Relaxed structures: In0.3125Ga0.6875As/In0.125Ga0.875As on In0.25Al0.75As(001)

Each layer is strained to the substrate's lattice, and an alloy is one quasirandom cell.

A superlattice of the two layers (As48Ga35In13), relaxed in r2SCAN:
96
Lattice="8.1614 0 0 0 8.1614 0 0 0 34.3701" pbc="T T T"
In 0.048 4.123 0.789
Ga 4.024 4.127 0.849
In 0.058 8.113 0.775
In 4.028 8.122 0.792
As 6.039 4.174 2.227
As 6.129 8.068 2.293
As 2.113 4.106 2.392
As 2.038 8.15 2.46
In 6.112 2.057 3.74
Ga 6.108 6.106 3.715
Ga 2.054 2.058 3.792
Ga 2.051 6.113 3.813
As 8.126 6.108 5.138
As 0.079 2.05 5.24
As 4.115 6.121 5.154
As 4.004 2.041 5.257
Ga 4.09 4.113 6.572
Ga 8.152 4.111 6.571
Ga 4.09 8.129 6.572
Ga 8.152 8.129 6.571
As 2.041 4.181 7.903
As 2.05 8.06 7.919
As 6.108 0.004 7.988
As 6.12 4.08 7.972
In 2.056 2.05 9.386
Ga 6.105 2.054 9.385
Ga 2.054 6.109 9.365
Ga 6.109 6.111 9.371
As 0.013 6.123 10.705
As 8.06 2.032 10.821
As 4.069 6.048 10.772
As 4.18 2.124 10.89
In 0.003 4.116 12.347
Ga 4.089 4.123 12.293
In 4.087 8.129 12.35
In 0.002 8.119 12.363
As 2.166 4.073 13.817
As 6.004 4.197 13.79
As 6.12 8.045 13.941
As 2.051 0.016 13.965
Ga 2.082 6.081 15.245
Ga 2.092 2.088 15.301
In 6.081 2.085 15.305
Ga 6.074 6.071 15.337
As 0.032 5.998 16.594
As 0.104 2.165 16.709
As 4.038 6.111 16.735
As 3.987 2.044 16.849
In 0.045 8.125 18.094
Ga 0.051 4.123 18.15
Ga 4.035 4.115 18.175
Ga 4.027 8.121 18.167
As 6.129 4.178 19.47
As 6.041 8.061 19.528
As 2.037 4.102 19.619
As 2.111 8.146 19.676
Ga 2.054 2.053 21.013
In 6.114 2.054 20.967
Ga 2.051 6.111 21.039
Ga 6.109 6.106 20.978
As 4.094 6.108 22.407
As 8.148 6.121 22.388
As 0.083 2.038 22.454
As 4.003 2.046 22.472
Ga 0.011 4.093 23.8
Ga 4.072 4.091 23.804
Ga 0.01 8.147 23.802
Ga 4.071 8.146 23.807
As 6.123 0.001 25.18
As 2.051 4.093 25.181
As 6.113 4.078 25.165
As 2.039 8.149 25.197
Ga 6.111 2.05 26.558
Ga 2.051 2.051 26.56
Ga 2.051 6.112 26.56
Ga 6.11 6.111 26.555
As 8.159 2.113 27.913
As 0.009 6.051 27.896
As 4.07 6.126 27.95
As 4.083 2.033 27.967
Ga 0.013 4.093 29.339
Ga 4.072 4.091 29.331
Ga 4.068 8.149 29.359
In 0.014 8.153 29.422
As 2.05 4.073 30.743
As 6.116 4.158 30.687
As 5.996 8.073 30.832
As 2.167 0.013 30.888
Ga 2.093 2.09 32.221
Ga 2.08 6.078 32.174
Ga 6.07 6.069 32.211
In 6.077 2.082 32.251
As 0.015 6.111 33.489
As 0.113 2.043 33.624
As 4.049 6.001 33.64
As 3.974 2.163 33.776
